Relaxed surfaces of Ba4Ti3O10 (I4/mmm)

Miller indices refer to the conventional cell with roughly a = 4.0 Å, c = 29.2 Å. A slab's termination, or an adsorbate's site, needn't be the most stable one. Unless it was free, the lattice is the bulk crystal's, which may come from another functional.

A (001) slab (4 Ba, 10 O and 3 Ti atoms), relaxed in r2SCAN+rVV10 with the first 7 atoms held:
17
Lattice="3.9889 0 0 0 3.9889 0 0 0 27.7004" pbc="T T F"
O 0 0 11.863
Ba 1.994 1.994 11.875
Ti 0 0 13.85
O 1.994 0 13.85
O 0 1.994 13.85
O 0 0 15.837
Ba 1.994 1.994 15.826
O 0 0 7.915
Ba 1.994 1.994 7.962
Ti 0 0 9.815
O 1.994 0 9.832
O 0 1.994 9.832
Ti 0 0 17.886
O 1.994 0 17.869
O 0 1.994 17.869
Ba 1.994 1.994 19.739
O 0 0 19.785
